Relaxed structures: I-42d CaGeN2(001) on Fm-3m NaCl(100)

1 cell of CaGeN2(001) on 2 of NaCl(100), with [010] along [001]; the film is strained by +2.1% and +2.1% in the plane and −3.0% along its normal. The learned potential PET-MAD placed the film on the substrate, for up to three pairs of terminations. DFT then relaxed up to 6 Å on each side of the interface, with the rest of the substrate held and the rest of the film rigid, and the same atoms of each slab alone.

The strained slab of I-42d CaGeN2(001) alone (11 Ca, 11 Ge and 22 N atoms), relaxed in r2SCAN+rVV10:
44
Lattice="3.9255 3.9255 0 -3.9255 3.9255 0 0 0 32" pbc="T T F"
N -0.707 3.968 6.944
Ca -1.547 1.993 7.333
Ge -1.373 5.457 7.539
N 0.861 1.705 8.272
N 0.091 6.313 8.291
Ge -3.511 4.012 9.129
Ca 0.402 3.882 9.154
N 2.671 4.393 9.887
N -1.936 3.714 10.107
Ca -1.528 5.966 10.848
Ge -1.566 2.045 10.857
N 0.104 2.35 11.682
N 0.745 5.625 11.739
Ca -3.493 3.98 12.569
Ge 0.434 3.979 12.569
N 2.075 3.661 13.428
N -1.208 4.298 13.429
Ca -1.529 2.017 14.283
Ge -1.53 5.942 14.283
N 0.751 1.697 15.139
N 0.115 6.262 15.139
Ge -3.492 3.98 15.995
Ca 0.432 3.98 15.995
N -1.85 3.661 16.855
N 2.717 4.298 16.855
Ge -1.53 2.017 17.709
Ca -1.529 5.943 17.709
N 0.115 2.337 18.566
N 0.751 5.622 18.565
Ca -3.493 3.98 19.422
Ge 0.434 3.979 19.422
N -1.215 4.295 20.246
N 2.061 3.654 20.316
Ca -1.545 2.028 21.136
Ge -1.553 5.907 21.133
N 0.707 1.612 21.901
N 0.028 6.216 22.097
Ca 0.542 3.961 22.842
Ge -3.515 3.951 22.859
N -1.89 3.619 23.691
N 2.733 4.395 23.745
Ge -1.02 2.167 24.453
Ca -1.511 5.918 24.665
N 0.447 2.86 25.072
